Relaxed crystal structures

CaLu2MgO5 (Cmcm), relaxed in PBE:
{"group": "Cmcm", "cell": {"a": 3.219, "b": 10.551, "c": 13.657}, "sites": [["Mg", "4a", 0, 0, 0], ["Lu", "8f", 0, 0.2678, 0.1103], ["Ca", "4c", 0, 0.5209, 0.25], ["O", "4c", 0, 0.1755, 0.25], ["O", "8f", 0, 0.3616, 0.5456], ["O", "8f", 0, 0.0926, 0.6365]]}

MgBeSc2O5 (P2/m), relaxed in PBE:
{"group": "P2/m", "cell": {"a": 11.125, "b": 3.151, "c": 5.638, "beta": 94.67}, "sites": [["Sc", "1a", 0, 0, 0], ["Sc", "1f", 0, 0.5, 0.5], ["Mg", "1d", 0.5, 0, 0], ["Mg", "1g", 0.5, 0, 0.5], ["Sc", "2n", 0.2905, 0.5, 0.2173], ["Be", "2m", 0.241, 0, 0.708], ["O", "2n", 0.0932, 0.5, 0.186], ["O", "2m", 0.0973, 0, 0.6811], ["O", "2m", 0.3014, 0, 0.965], ["O", "2m", 0.3041, 0, 0.4737], ["O", "2n", 0.4757, 0.5, 0.2454]]}
